Relaxed structures from a DFT study of the asymmetric 56° grain boundary (1 0 2)/(-4 3 -2) in MnP-type NiSi

They can include metastable forms and reference structures, such as a clean host or a free molecule. Learned potentials proposed many of the starting structures, and made any amorphous part.

A form of the boundary (154 Ni and 154 Si atoms), relaxed in r2SCAN:
308
Lattice="10.0638 0 0.0066 -3.4508 11.6838 -0.0022 -3.6796 0.2042 31.2936" pbc="T T T"
Si 2.496 1.021 0.01
Si 5.869 1.027 0.013
Si 9.22 1.034 0.052
Ni 0.816 2.715 0.28
Ni 4.169 2.712 0.255
Ni 7.522 2.731 0.281
Si 0.776 7.521 0.392
Si 4.129 7.522 0.392
Si 7.482 7.515 0.374
Ni 0.803 5.309 0.887
Ni 4.135 5.301 0.884
Ni 7.516 5.294 0.911
Ni -0.952 10.886 1.524
Ni 2.433 10.887 1.544
Ni 5.792 10.896 1.554
Ni 2.511 1.777 2.142
Ni 5.854 1.781 2.138
Si -0.909 8.685 2.08
Si 2.449 8.692 2.094
Si 5.801 8.691 2.08
Ni 9.203 1.789 2.198
Si 0.819 3.479 2.394
Si 4.147 3.475 2.373
Si 7.539 3.465 2.433
Si 5.808 5.528 2.413
Si -0.863 5.54 2.455
Si 2.473 5.557 2.465
Ni 0.787 7.234 2.732
Ni 7.49 7.23 2.695
Ni 4.126 7.253 2.722
Si 0.832 0.35 2.805
Si 4.188 0.312 2.79
Si 7.54 0.336 2.847
Ni -2.603 9.833 3.36
Ni 0.742 9.798 3.366
Ni 4.127 9.818 3.396
Ni 2.483 3.727 3.949
Ni 5.805 3.691 3.929
Ni -0.803 3.696 4.028
Si 2.539 1.475 4.459
Si 5.831 1.491 4.459
Ni 5.79 6.349 4.478
Si -0.863 1.497 4.611
Ni -0.826 6.273 4.573
Ni 2.48 6.296 4.615
Si -2.607 7.994 4.806
Si 0.732 7.975 4.902
Si 4.199 7.996 4.906
Si 2.423 9.993 4.946
Si 7.473 4.838 5.048
Si -0.92 10.038 4.981
Si 5.787 10.067 4.973
Ni 0.85 0.055 5.131
Ni 0.761 11.706 5.125
Ni 7.487 0.066 5.202
Si 4.17 4.821 5.16
Si 0.877 4.846 5.323
Ni 4.135 2.54 5.744
Ni 7.368 2.547 5.83
Ni 1.034 2.589 5.797
Ni 2.476 8.131 6.383
Ni -1.048 8.212 6.416
Ni 5.938 8.251 6.579
Si -0.818 3.302 6.793
Si 5.881 6.02 6.753
Si -0.842 6.012 6.92
Si 2.651 5.927 7.019
Ni 2.209 10.636 7.075
Ni 5.71 10.75 7.102
Ni -0.65 10.632 7.213
Si 1.004 0.43 7.322
Si 4.238 0.816 7.254
Ni 4.424 4.398 7.348
Ni 7.434 4.606 7.263
Si 7.121 0.722 7.392
Si 2.658 2.927 7.576
Ni 0.875 4.643 7.639
Si 0.754 8.771 7.707
Si 4.024 9.054 7.687
Si -2.544 9.418 7.924
Si 5.799 2.75 8.137
Ni -2.453 7.078 8.216
Ni 0.55 2.345 8.378
Ni 8.011 2.753 8.604
Si -0.95 0.739 8.772
Ni 2.706 0.822 8.938
Si 5.459 7.24 9.019
Ni 3.113 7.082 9.091
Ni 4.024 10.855 9.063
Ni 5.946 4.818 9.209
Ni 5.29 0.653 9.271
Si -1.814 5.133 9.306
Si 3.641 4.837 9.374
Si 1.042 6.076 9.373
Si 0.212 10.464 9.557
Ni 2.222 3.122 9.887
Ni 0.875 8.254 9.943
Si -1.43 8.265 10.031
Ni -2.119 10.518 10.006
Si 3.117 9.089 10.064
Si 5.744 9.754 10.186
Ni -0.029 4.237 10.294
Si 1.158 1.12 10.603
Ni -3.015 6.624 10.625
Si -1.604 2.443 10.742
Si 3.943 1.833 10.757
Ni 6.156 2.605 10.757
Ni -0.936 0.183 10.936
Si 6.816 0.368 10.965
Ni 4.802 7.909 11.155
Ni 1.734 10.34 11.301
Si 3.156 6.274 11.394
Ni 3.927 4.003 11.507
Si 6.168 4.743 11.522
Ni 0.872 6.283 11.734
Ni -0.488 11.622 11.72
Si -1.338 5.42 11.765
Si 1.645 4.095 11.855
Ni 0.058 2.317 12.206
Si -2.083 9.861 12.196
Ni -1.327 7.623 12.337
Si 0.903 8.46 12.318
Si 3.46 9.142 12.546
Si -3.59 7.716 12.634
Ni -4.355 9.932 12.591
Ni -2.263 3.549 12.737
Ni 4.829 5.986 12.938
Si 6.181 1.863 12.994
Ni 3.458 11.311 13.149
Si -0.856 0.419 13.215
Ni 3.887 1.937 13.217
Si 1.705 1.064 13.307
Si 1.154 11.415 13.313
Ni 2.541 7.252 13.495
Ni -0.419 9.658 13.734
Si 3.924 4.099 13.895
Si 0.938 5.516 13.898
Ni 1.693 3.255 13.984
Si 6.462 4.788 14.125
Ni -1.347 5.6 14.146
Si -0.587 3.375 14.234
Ni -2.667 10.896 14.34
Ni 7.855 1.651 14.561
Si -1.319 7.791 14.739
Si -4.289 9.164 14.723
Ni -3.541 6.944 14.79
Si 1.23 8.47 14.939
Ni 3.477 9.288 14.911
Si 4.231 7.046 14.981
Ni 5.566 2.901 15.074
Si 3.949 1.19 15.438
Ni 2.629 5.31 15.371
Ni 1.274 10.656 15.523
Si 3.511 11.46 15.527
Si -0.557 0.428 15.769
Ni 1.68 1.232 15.773
Ni 0.325 6.578 15.925
Si -0.995 10.698 15.858
Ni -2.612 8.987 16.222
Si -1.277 4.842 16.315
Ni -0.523 2.6 16.385
Si 1.724 3.419 16.357
Ni 6.495 4.944 16.506
Si 7.243 2.724 16.573
Si 4.273 4.097 16.557
Ni -4.901 10.237 16.735
Ni 5.62 0.992 16.955
Ni 4.301 6.289 17.15
Si 3.541 8.513 17.061
Si -3.508 7.101 17.171
Ni 1.261 8.633 17.312
Si 2.016 6.373 17.398
Si -0.97 7.789 17.401
Ni 3.373 2.23 17.562
Ni 0.413 4.636 17.801
Si 1.8 0.473 17.983
Si 1.249 10.825 17.989
Ni -0.504 0.578 18.147
Ni -0.933 9.951 18.079
Si 3.809 11.469 18.081
Si -3.228 10.025 18.302
Ni -1.875 5.902 18.358
Ni 5.217 8.34 18.559
Ni 7.309 1.956 18.705
Si -0.506 2.746 18.75
Si 6.544 4.173 18.662
Si 2.051 3.428 18.978
Ni 4.281 4.266 18.959
Si 5.037 2.028 19.1
Ni 2.896 9.572 19.09
Si 1.309 7.793 19.441
Si 4.292 6.468 19.531
Ni 3.442 0.266 19.576
Ni 2.081 5.605 19.562
Si -3.214 7.145 19.774
Ni -0.973 7.886 19.789
Si -0.202 5.614 19.902
Ni 1.22 1.548 19.995
Ni -1.848 3.979 20.141
Si -3.862 11.52 20.331
Ni 3.89 11.705 20.36
Ni -3.202 9.283 20.539
Si -0.989 10.055 20.539
Si 4.558 9.445 20.554
Ni 5.969 5.264 20.671
Si 1.796 10.769 20.693
Ni 2.983 7.651 21.002
Si -2.79 2.134 21.11
Si -0.163 2.8 21.232
Ni 5.073 1.37 21.29
Si 4.383 3.623 21.265
Ni 2.079 3.634 21.353
Ni 0.731 8.766 21.409
Si 2.742 1.424 21.739
Si 1.912 5.812 21.923
Si -0.687 7.051 21.922
Si 4.768 6.756 21.99
Ni -2.336 11.235 22.025
Ni -2.992 7.07 22.087
Ni -1.07 1.033 22.233
Ni -0.159 4.806 22.205
Si -2.505 4.649 22.277
Ni 0.248 11.066 22.358
Si 3.904 11.149 22.524
Ni -5.057 9.135 22.692
Ni 2.404 9.543 22.918
Ni 5.407 4.81 23.08
Si -2.845 9.138 23.159
Si 5.497 2.47 23.372
Si -1.07 2.835 23.609
Si 2.2 3.117 23.589
Ni 2.079 7.245 23.657
Si 0.296 8.961 23.72
Ni -1.47 7.49 23.948
Si -4.167 11.166 23.904
Ni -4.48 7.282 24.033
Si -1.284 11.072 24.042
Si 1.95 11.458 23.974
Ni 3.604 1.256 24.083
Ni -2.756 1.138 24.194
Ni 0.745 1.252 24.221
Si 0.303 5.961 24.277
Si 3.796 5.876 24.376
Si -2.927 5.868 24.543
Si 3.771 8.586 24.503
Ni -2.984 3.637 24.717
Ni 4.002 3.677 24.88
Ni 0.478 3.757 24.913
Ni -4.414 9.341 25.466
Ni 1.92 9.299 25.499
Ni -1.181 9.349 25.552
Si 2.077 7.042 25.973
Si -1.216 7.067 26.136
Ni -4.533 11.822 26.094
Ni 2.193 0.182 26.171
Si -4.519 7.05 26.248
Ni 2.104 11.834 26.165
Si -2.833 1.821 26.323
Si 3.874 1.851 26.315
Si 0.531 1.895 26.35
Si -1.245 3.893 26.39
Si 2.222 3.913 26.394
Si 5.561 3.894 26.49
Ni 0.474 5.592 26.681
Ni 3.78 5.615 26.723
Si 3.816 10.391 26.685
Ni -2.836 5.54 26.818
Si -2.877 10.398 26.837
Si 0.415 10.413 26.837
Ni 0.471 8.162 27.347
Ni 3.757 8.192 27.268
Ni -2.851 8.198 27.367
Ni -1.173 2.071 27.9
Ni 2.212 2.09 27.93
Ni 5.557 2.056 27.936
Si -4.586 11.552 28.449
Si 2.122 11.539 28.491
Si -1.234 11.576 28.506
Ni -1.172 4.635 28.574
Ni -4.536 4.658 28.601
Ni 2.166 4.654 28.563
Si 0.481 6.331 28.831
Si 3.817 6.348 28.841
Si -2.854 6.36 28.883
Si -4.585 8.423 28.863
Si -1.193 8.413 28.923
Si 2.134 8.409 28.902
Ni -6.25 10.099 29.098
Si -2.848 3.197 29.216
Si 0.504 3.197 29.202
Si 3.863 3.203 29.216
Ni -2.9 10.107 29.158
Ni 0.443 10.111 29.154
Ni -2.838 0.992 29.742
Ni 0.52 1.001 29.752
Ni 3.906 1.002 29.772
Ni -4.562 6.594 30.385
Ni -1.181 6.587 30.412
Ni 2.151 6.579 30.409
Si -4.528 4.373 30.922
Si -1.175 4.366 30.904
Si 2.178 4.367 30.904
Ni -4.568 9.158 31.015
Ni -1.215 9.176 31.041
Ni 2.138 9.173 31.016
Si -6.266 10.854 31.244
Si -2.915 10.861 31.283
Si 0.458 10.867 31.286

A form of the boundary (154 Ni and 154 Si atoms), relaxed in r2SCAN:
308
Lattice="10.0638 0 0.0034 -3.4508 11.6838 0.0024 -3.6694 0.1947 31.2945" pbc="T T T"
Si 2.496 1.021 0.01
Si 5.869 1.027 0.013
Si 9.22 1.034 0.052
Ni 0.816 2.715 0.28
Ni 4.169 2.712 0.255
Ni 7.522 2.73 0.281
Si 0.776 7.521 0.392
Si 4.129 7.522 0.392
Si 7.482 7.515 0.374
Ni 0.803 5.309 0.887
Ni 4.135 5.301 0.884
Ni 7.516 5.294 0.911
Ni -0.953 10.886 1.525
Ni 2.433 10.887 1.544
Ni 5.792 10.896 1.554
Ni 2.511 1.777 2.142
Ni 5.854 1.78 2.138
Si -0.909 8.685 2.08
Si 2.449 8.692 2.094
Si 5.801 8.691 2.08
Ni 9.203 1.789 2.198
Si 0.82 3.479 2.394
Si 4.147 3.475 2.373
Si 7.539 3.465 2.433
Si 5.808 5.528 2.413
Si -0.863 5.54 2.455
Si 2.473 5.556 2.465
Ni 0.787 7.235 2.732
Ni 7.49 7.23 2.695
Ni 4.126 7.253 2.722
Si 0.832 0.35 2.806
Si 4.188 0.312 2.79
Si 7.54 0.336 2.847
Ni -2.603 9.833 3.36
Ni 0.742 9.798 3.366
Ni 4.127 9.818 3.396
Ni 2.483 3.726 3.95
Ni 5.805 3.691 3.93
Ni -0.803 3.696 4.028
Si 2.539 1.475 4.46
Si 5.83 1.49 4.458
Ni 5.79 6.348 4.478
Si -0.863 1.498 4.611
Ni -0.826 6.273 4.573
Ni 2.479 6.296 4.615
Si -2.608 7.994 4.806
Si 0.732 7.975 4.901
Si 4.199 7.996 4.906
Si 2.423 9.993 4.946
Si 7.473 4.838 5.048
Si -0.92 10.037 4.98
Si 5.787 10.067 4.974
Ni 0.851 0.054 5.131
Ni 0.76 11.706 5.126
Ni 7.487 0.066 5.203
Si 4.17 4.821 5.16
Si 0.876 4.846 5.322
Ni 4.137 2.539 5.745
Ni 7.364 2.547 5.832
Ni 1.032 2.589 5.797
Ni 2.476 8.131 6.384
Ni -1.048 8.212 6.416
Ni 5.938 8.251 6.58
Si -0.819 3.3 6.793
Si 5.881 6.019 6.753
Si -0.842 6.013 6.919
Si 2.649 5.927 7.018
Ni 2.208 10.636 7.076
Ni 5.71 10.75 7.102
Ni -0.651 10.632 7.212
Si 1.004 0.43 7.323
Si 4.236 0.816 7.254
Ni 4.423 4.399 7.348
Ni 7.436 4.607 7.263
Si 7.12 0.721 7.393
Si 2.656 2.927 7.576
Ni 0.873 4.643 7.639
Si 0.753 8.771 7.707
Si 4.024 9.054 7.686
Si -2.544 9.418 7.925
Si 5.798 2.749 8.13
Ni -2.452 7.078 8.216
Ni 0.549 2.345 8.378
Ni 8.008 2.752 8.604
Si -0.951 0.739 8.772
Ni 2.705 0.823 8.938
Si 5.459 7.236 9.018
Ni 3.113 7.081 9.091
Ni 4.023 10.855 9.064
Ni 5.947 4.815 9.207
Ni 5.29 0.652 9.27
Si -1.814 5.133 9.306
Si 3.641 4.836 9.375
Si 1.043 6.075 9.374
Si 0.213 10.465 9.557
Ni 2.221 3.121 9.887
Ni 0.874 8.253 9.942
Si -1.43 8.266 10.031
Ni -2.119 10.518 10.005
Si 3.117 9.087 10.064
Si 5.744 9.755 10.185
Ni -0.029 4.238 10.295
Si 1.158 1.119 10.604
Ni -3.015 6.624 10.625
Si -1.604 2.443 10.741
Si 3.943 1.833 10.757
Ni 6.156 2.604 10.757
Ni -0.936 0.184 10.937
Si 6.816 0.368 10.965
Ni 4.803 7.91 11.153
Ni 1.735 10.34 11.3
Si 3.156 6.274 11.392
Ni 3.926 4.002 11.507
Si 6.167 4.743 11.521
Ni 0.872 6.283 11.734
Ni -0.487 11.622 11.72
Si -1.338 5.42 11.765
Si 1.645 4.096 11.855
Ni 0.058 2.317 12.206
Si -2.083 9.861 12.196
Ni -1.327 7.623 12.337
Si 0.903 8.461 12.317
Si 3.461 9.142 12.546
Si -3.59 7.716 12.634
Ni -4.355 9.933 12.594
Ni -2.263 3.549 12.737
Ni 4.829 5.986 12.937
Si 6.182 1.863 12.994
Ni 3.458 11.31 13.149
Si -0.855 0.419 13.215
Ni 3.887 1.936 13.217
Si 1.705 1.064 13.307
Si 1.155 11.415 13.312
Ni 2.541 7.252 13.495
Ni -0.419 9.658 13.734
Si 3.924 4.099 13.895
Si 0.938 5.516 13.899
Ni 1.693 3.255 13.984
Si 6.462 4.788 14.125
Ni -1.347 5.599 14.147
Si -0.586 3.375 14.235
Ni -2.666 10.897 14.34
Ni 7.855 1.651 14.561
Si -1.319 7.791 14.739
Si -4.288 9.164 14.723
Ni -3.541 6.944 14.789
Si 1.23 8.469 14.939
Ni 3.477 9.288 14.91
Si 4.231 7.046 14.98
Ni 5.566 2.901 15.074
Si 3.949 1.19 15.438
Ni 2.63 5.31 15.37
Ni 1.274 10.656 15.523
Si 3.511 11.46 15.527
Si -0.557 0.428 15.769
Ni 1.681 1.232 15.772
Ni 0.325 6.578 15.926
Si -0.994 10.698 15.858
Ni -2.612 8.987 16.222
Si -1.276 4.842 16.315
Ni -0.523 2.601 16.386
Si 1.724 3.419 16.357
Ni 6.495 4.944 16.506
Si 7.243 2.724 16.573
Si 4.274 4.097 16.557
Ni -4.901 10.237 16.735
Ni 5.621 0.992 16.955
Ni 4.301 6.289 17.149
Si 3.541 8.513 17.061
Si -3.508 7.1 17.171
Ni 1.261 8.633 17.312
Si 2.016 6.372 17.397
Si -0.97 7.789 17.401
Ni 3.373 2.23 17.562
Ni 0.413 4.636 17.801
Si 1.8 0.473 17.983
Si 1.249 10.824 17.989
Ni -0.504 0.578 18.147
Ni -0.933 9.952 18.079
Si 3.809 11.469 18.08
Si -3.227 10.025 18.302
Ni -1.875 5.902 18.359
Ni 5.218 8.339 18.559
Ni 7.309 1.955 18.701
Si -0.507 2.746 18.75
Si 6.545 4.172 18.662
Si 2.051 3.428 18.978
Ni 4.281 4.265 18.959
Si 5.037 2.027 19.1
Ni 2.896 9.571 19.09
Si 1.309 7.792 19.44
Si 4.293 6.468 19.53
Ni 3.442 0.266 19.575
Ni 2.082 5.605 19.561
Si -3.213 7.145 19.775
Ni -0.972 7.886 19.788
Si -0.201 5.614 19.903
Ni 1.219 1.548 19.996
Ni -1.849 3.978 20.143
Si -3.862 11.52 20.331
Ni 3.89 11.705 20.359
Ni -3.202 9.284 20.539
Si -0.989 10.055 20.538
Si 4.558 9.445 20.554
Ni 5.97 5.264 20.671
Si 1.796 10.769 20.692
Ni 2.983 7.65 21.001
Si -2.79 2.133 21.11
Si -0.163 2.801 21.232
Ni 5.073 1.37 21.29
Si 4.384 3.623 21.265
Ni 2.08 3.635 21.353
Ni 0.733 8.767 21.408
Si 2.741 1.423 21.739
Si 1.911 5.813 21.922
Si -0.687 7.052 21.921
Si 4.768 6.755 21.99
Ni -2.336 11.236 22.026
Ni -2.992 7.073 22.089
Ni -1.069 1.033 22.232
Ni -0.159 4.807 22.205
Si -2.505 4.652 22.277
Ni 0.249 11.066 22.357
Si 3.905 11.149 22.524
Ni -5.054 9.136 22.692
Ni 2.406 9.543 22.918
Ni 5.406 4.81 23.08
Si -2.844 9.139 23.166
Si 5.499 2.47 23.371
Si -1.07 2.834 23.609
Si 2.201 3.117 23.589
Ni 2.081 7.245 23.657
Si 0.298 8.961 23.72
Ni -1.468 7.489 23.947
Si -4.166 11.167 23.903
Ni -4.482 7.281 24.033
Si -1.282 11.072 24.042
Si 1.95 11.458 23.973
Ni 3.605 1.256 24.083
Ni -2.756 1.139 24.193
Ni 0.747 1.252 24.22
Si 0.305 5.961 24.277
Si 3.796 5.875 24.376
Si -2.927 5.869 24.543
Si 3.773 8.588 24.503
Ni -2.983 3.637 24.716
Ni 4.003 3.677 24.879
Ni 0.478 3.757 24.912
Ni -4.41 9.341 25.463
Ni 1.922 9.299 25.499
Ni -1.183 9.349 25.551
Si 2.078 7.042 25.973
Si -1.215 7.067 26.135
Ni -4.533 11.822 26.093
Ni 2.194 0.182 26.17
Si -4.518 7.05 26.248
Ni 2.104 11.834 26.164
Si -2.833 1.821 26.322
Si 0.531 1.895 26.35
Si 3.874 1.851 26.315
Si -1.245 3.893 26.389
Si 2.222 3.913 26.394
Si 5.562 3.894 26.49
Ni 0.475 5.592 26.681
Ni 3.78 5.615 26.723
Si 3.817 10.391 26.685
Ni -2.836 5.54 26.818
Si -2.876 10.398 26.837
Si 0.415 10.413 26.836
Ni 0.471 8.162 27.346
Ni 3.757 8.192 27.268
Ni -2.851 8.198 27.366
Ni -1.173 2.071 27.9
Ni 2.212 2.09 27.93
Ni 5.558 2.056 27.936
Si -4.585 11.552 28.449
Si 2.123 11.538 28.49
Si -1.234 11.576 28.505
Ni -1.172 4.635 28.574
Ni -4.535 4.658 28.601
Ni 2.167 4.654 28.564
Si 0.481 6.332 28.83
Si 3.817 6.348 28.841
Si -2.854 6.36 28.883
Si -4.585 8.423 28.862
Si -1.193 8.413 28.923
Si 2.135 8.409 28.901
Ni -6.249 10.099 29.097
Si -2.847 3.197 29.215
Si 0.505 3.197 29.202
Si 3.864 3.203 29.216
Ni -2.9 10.108 29.158
Ni 0.443 10.111 29.154
Ni -2.838 0.992 29.741
Ni 0.521 1.001 29.752
Ni 3.907 1.002 29.771
Ni -4.562 6.594 30.385
Ni -1.181 6.587 30.412
Ni 2.151 6.579 30.409
Si -4.528 4.373 30.922
Si -1.175 4.366 30.904
Si 2.178 4.367 30.904
Ni -4.568 9.158 31.014
Ni -1.215 9.176 31.041
Ni 2.139 9.173 31.016
Si -6.266 10.854 31.244
Si -2.914 10.861 31.283
Si 0.458 10.867 31.286

A form of the boundary (154 Ni and 154 Si atoms), relaxed in r2SCAN:
308
Lattice="10.0638 0 0.0019 -3.4508 11.6838 -0.0032 -3.4553 0.0101 31.3" pbc="T T T"
Si 2.496 1.025 0.011
Si 5.868 1.031 0.02
Si 9.224 1.035 0.059
Ni 0.823 2.724 0.292
Ni 4.164 2.72 0.266
Ni 7.523 2.726 0.301
Si 0.78 7.519 0.374
Si 4.125 7.519 0.397
Si 7.48 7.509 0.356
Ni 0.819 5.303 0.895
Ni 4.135 5.305 0.903
Ni 7.499 5.291 0.914
Ni -0.957 10.893 1.516
Ni 2.428 10.881 1.538
Ni 5.801 10.891 1.545
Si -0.917 8.689 2.045
Si 2.449 8.684 2.096
Si 5.809 8.686 2.066
Ni 2.516 1.788 2.152
Ni 5.855 1.784 2.153
Ni 9.208 1.793 2.199
Si 0.834 3.477 2.415
Si 4.16 3.483 2.391
Si 7.523 3.466 2.446
Si -0.87 5.525 2.431
Si 5.814 5.542 2.451
Si 2.473 5.564 2.479
Ni 0.763 7.237 2.7
Ni 4.142 7.248 2.738
Ni 7.497 7.222 2.676
Si 4.182 0.324 2.79
Si 7.544 0.324 2.827
Si 0.839 0.356 2.809
Ni -2.602 9.841 3.331
Ni 0.717 9.816 3.319
Ni 4.147 9.809 3.383
Ni -0.808 3.67 4.034
Ni 2.511 3.74 3.981
Ni 5.793 3.704 3.985
Si 2.55 1.48 4.472
Si 5.802 1.481 4.47
Ni -0.856 6.291 4.523
Si -0.815 1.45 4.571
Ni 2.441 6.329 4.594
Ni 5.833 6.317 4.552
Si -2.605 8.02 4.759
Si 0.688 8.006 4.848
Si 4.228 7.979 4.927
Si 2.412 10.013 4.884
Si -0.924 10.046 4.96
Si 5.805 10.056 4.965
Ni 4.205 0.024 5.129
Ni 7.498 0.05 5.177
Ni 0.87 0.051 5.151
Si 7.53 4.784 5.156
Si 4.125 4.915 5.219
Si 0.854 4.87 5.289
Ni 7.443 2.531 5.728
Ni 1.084 2.603 5.832
Ni 4.057 2.634 5.85
Ni 2.427 8.197 6.278
Ni -1.078 8.241 6.403
Ni 6.021 8.201 6.569
Si -0.85 3.323 6.759
Si 6.238 5.899 6.831
Si -1.039 5.997 6.793
Si 2.437 6.078 7.055
Ni 2.232 10.603 7.058
Ni 5.755 10.739 7.077
Si 5.982 3.306 7.186
Ni -0.639 10.618 7.206
Si 4.296 0.745 7.271
Si 1.049 0.481 7.355
Si 7.113 0.659 7.391
Ni 4.305 4.835 7.452
Si 2.495 3.266 7.588
Ni 0.636 4.75 7.645
Si 4.051 8.919 7.634
Si 0.756 8.715 7.685
Si -2.528 9.42 7.948
Ni -2.371 7.071 8.234
Ni 0.512 2.406 8.394
Ni 7.822 2.711 8.418
Ni 4.407 2.596 8.589
Si -0.97 0.738 8.721
Ni 2.765 0.684 8.998
Si 5.56 7.073 8.976
Ni 4.116 10.735 9.037
Ni 6.175 4.679 9.061
Si -1.632 4.993 9.079
Ni 3.314 6.863 9.196
Ni 5.351 0.386 9.334
Si 1.197 6.027 9.417
Si 3.879 4.665 9.618
Si 0.299 10.36 9.568
Ni 2.313 2.989 9.941
Ni 0.979 8.177 9.947
Si -1.326 8.195 10.035
Si 3.227 8.954 10.02
Ni -2.027 10.435 10.032
Si 5.841 9.698 10.187
Ni 0.107 4.197 10.274
Si -1.525 2.442 10.588
Ni -2.888 6.507 10.577
Si 1.266 1.002 10.652
Si 4.062 1.695 10.797
Ni 6.235 2.507 10.846
Ni -0.867 0.137 10.896
Si 6.909 0.279 10.959
Ni 4.924 7.801 11.112
Ni 1.861 10.22 11.304
Si 6.241 4.669 11.481
Si 3.278 6.149 11.483
Ni 4.015 3.841 11.674
Si -1.251 5.326 11.691
Ni 0.971 6.192 11.751
Ni -0.375 11.502 11.752
Si 1.725 3.996 11.87
Ni 0.116 2.235 12.158
Si -1.981 9.75 12.205
Ni -1.219 7.52 12.321
Si 1.012 8.366 12.329
Si 3.572 9.027 12.533
Si -3.484 7.598 12.6
Ni -4.26 9.84 12.576
Ni -2.165 3.462 12.692
Si 6.282 1.761 13.02
Ni 4.949 5.887 12.992
Ni 3.574 11.203 13.14
Si -0.767 0.336 13.188
Si 1.784 0.975 13.29
Ni 3.987 1.816 13.269
Si 1.274 11.299 13.337
Ni 2.649 7.154 13.524
Ni -0.315 9.564 13.738
Si 1.049 5.408 13.903
Ni 1.787 3.153 13.989
Si 4.041 3.99 13.977
Si 6.587 4.676 14.131
Ni -1.235 5.497 14.098
Si -0.499 3.271 14.207
Ni -2.58 10.807 14.325
Ni 7.957 1.552 14.565
Si -1.214 7.684 14.715
Si -4.192 9.065 14.703
Ni -3.433 6.846 14.774
Si 1.327 8.373 14.943
Ni 3.585 9.177 14.925
Si 4.342 6.941 15.02
Ni 5.683 2.796 15.106
Ni 2.729 5.217 15.393
Si 4.066 1.076 15.466
Si 3.617 11.353 15.531
Ni 1.379 10.545 15.552
Ni 1.784 1.142 15.749
Si -0.454 0.334 15.77
Si -0.902 10.611 15.835
Ni 0.434 6.47 15.908
Ni -2.519 8.891 16.194
Si -1.178 4.746 16.28
Ni -0.421 2.51 16.376
Si 1.836 3.314 16.358
Ni 6.596 4.841 16.527
Si 7.355 2.622 16.598
Si 4.378 4.004 16.585
Ni -4.793 10.135 16.735
Ni 5.743 0.88 16.976
Si 3.662 8.416 17.094
Ni 4.398 6.19 17.202
Si -3.423 7.012 17.169
Si -0.878 7.697 17.323
Ni 1.377 8.534 17.311
Si 2.115 6.28 17.398
Ni 3.479 2.123 17.563
Ni 0.515 4.533 17.777
Si 1.889 0.388 17.964
Ni -0.823 9.871 18.031
Si 1.38 10.712 18.011
Si 3.93 11.351 18.113
Ni -0.41 0.484 18.16
Ni -1.785 5.8 18.308
Si -3.119 9.926 18.281
Ni 5.329 8.225 18.608
Ni 7.423 1.847 18.724
Si 6.648 4.089 18.7
Si -0.408 2.66 18.768
Si 2.151 3.321 18.972
Ni 4.383 4.168 18.979
Si 5.144 1.937 19.096
Ni 3.048 9.452 19.143
Si 1.438 7.691 19.431
Ni 3.538 0.185 19.548
Ni 2.193 5.495 19.549
Si 4.415 6.361 19.61
Ni -0.851 7.846 19.627
Si -0.115 5.538 19.818
Si -3.078 7.018 19.82
Ni 1.303 1.467 19.997
Ni -1.761 3.886 20.188
Si -3.745 11.408 20.341
Ni 4.03 11.55 20.405
Ni -3.071 9.18 20.455
Si -0.898 9.992 20.504
Si 1.898 10.685 20.649
Ni 6.052 5.181 20.723
Si 4.688 9.245 20.713
Ni 3.057 7.49 21.026
Si -2.677 1.989 21.114
Ni 5.191 1.252 21.269
Si -0.063 2.733 21.28
Si 4.49 3.493 21.265
Ni 2.185 3.51 21.353
Ni 0.851 8.698 21.36
Si 2.865 1.327 21.733
Si -0.715 7.022 21.683
Si 1.967 5.66 21.884
Ni -2.187 11.301 21.967
Ni -0.151 4.824 22.104
Si 4.795 6.694 22.222
Ni -3.011 7.008 22.24
Ni -0.953 0.952 22.264
Si -2.396 4.614 22.324
Ni 0.398 11.003 22.302
Si 4.133 10.949 22.58
Ni -1.243 9.092 22.712
Ni -4.658 8.976 22.882
Ni 2.652 9.281 22.907
Ni 5.534 4.616 23.066
Si 5.691 2.267 23.352
Si 2.408 2.972 23.616
Si -0.888 2.768 23.666
Ni 2.528 6.937 23.655
Si 0.669 8.421 23.713
Ni -1.141 6.852 23.849
Si -3.95 11.028 23.909
Si 2.115 11.206 23.946
Si -1.132 10.942 24.029
Ni 3.802 1.069 24.095
Si -2.818 8.381 24.114
Ni -2.591 0.948 24.223
Ni 0.932 1.084 24.243
Si 0.727 5.609 24.246
Si 4.203 5.69 24.508
Si -3.074 5.788 24.469
Si 4.014 8.364 24.542
Ni -2.857 3.486 24.732
Ni 4.242 3.446 24.898
Ni 0.737 3.49 25.022
Ni -0.893 9.053 25.451
Ni 2.079 9.084 25.468
Ni -4.28 9.156 25.573
Si 2.31 6.818 26.012
Si -0.962 6.772 26.081
Si -4.366 6.903 26.144
Ni -4.335 11.637 26.124
Ni 2.294 11.636 26.15
Ni -1.041 11.663 26.172
Si -2.641 1.631 26.335
Si 4.088 1.641 26.341
Si 0.751 1.674 26.417
Si -1.065 3.708 26.374
Si 2.476 3.681 26.453
Si 5.768 3.667 26.541
Ni -2.669 5.37 26.749
Ni 0.723 5.358 26.706
Si 3.979 10.237 26.73
Ni 4.02 5.396 26.778
Si -2.638 10.206 26.831
Si 0.614 10.207 26.828
Ni 0.652 7.947 27.32
Ni -2.63 7.983 27.315
Ni 3.971 8.017 27.267
Ni -0.983 1.878 27.918
Ni 5.766 1.846 27.969
Ni 2.447 1.871 27.982
Si 2.325 11.331 28.491
Si -4.38 11.363 28.474
Si -1.019 11.363 28.51
Ni -0.978 4.439 28.562
Ni -4.333 4.465 28.625
Ni 2.4 4.45 28.601
Si -2.65 6.145 28.85
Si 0.691 6.123 28.822
Si 4.034 6.162 28.869
Si -4.36 8.221 28.855
Si -0.996 8.204 28.91
Si 2.33 8.21 28.886
Ni -6.044 9.895 29.101
Ni -2.691 9.903 29.147
Ni 0.648 9.899 29.148
Si -2.646 3.001 29.235
Si 0.715 3.003 29.204
Si 4.081 2.998 29.255
Ni -2.637 0.796 29.755
Ni 0.735 0.806 29.763
Ni 4.12 0.794 29.785
Ni -4.336 6.396 30.387
Ni -0.972 6.382 30.398
Ni 2.344 6.384 30.405
Si -4.317 4.178 30.945
Si -0.961 4.168 30.904
Si 2.384 4.168 30.926
Ni -4.359 8.961 31
Ni -1 8.967 31.035
Ni 2.341 8.963 31.009
Si -6.061 10.653 31.242
Si -2.704 10.656 31.281
Si 0.667 10.662 31.29
